Relaxed surfaces of Sc9N6Ir8Re12 (P312)

Miller indices refer to the conventional cell with roughly a = 5.5 Å, c = 18.6 Å. A slab's termination, or an adsorbate's site, needn't be the most stable one. Unless it was free, the lattice is the bulk crystal's, which may come from another functional.

A (0001) slab (8 Ir, 6 N, 12 Re and 9 Sc atoms), relaxed in r2SCAN with the first 15 atoms held:
35
Lattice="5.5103 0 0 -2.7551 4.7721 0 0 0 31.2053" pbc="T T F"
Re 0 0 11.88
Re -1.377 2.386 11.88
Re 1.377 2.386 11.88
Re 0 4.771 11.88
Re -0.008 1.593 14.089
Re 2.755 1.591 14.079
Re -1.372 3.982 14.089
Re 1.379 3.969 14.089
Ir 2.835 0.015 16.248
Ir 1.351 2.31 16.248
Ir 4.08 2.447 16.248
Ir 0 0 16.311
Sc -0.886 1.537 18.672
Sc 1.867 3.236 18.672
Sc -0.981 4.771 18.672
Ir 0 0 7.564
Ir 2.754 0.001 7.562
Ir 1.378 2.387 7.562
Ir 4.133 2.385 7.562
Re 2.755 1.591 9.644
Re -0.001 1.591 9.65
Re -1.377 3.978 9.65
Re 1.378 3.975 9.65
N 3.654 0.001 19.872
N 0.929 1.607 19.872
N 3.682 3.164 19.872
Sc 0 0 21.218
Sc 2.755 1.591 21.195
Sc 0 3.181 21.195
N 1.832 0 22.54
N -0.916 1.587 22.54
N 1.839 3.185 22.54
Sc 3.669 0 23.728
Sc 0.921 1.595 23.728
Sc -1.834 3.178 23.728
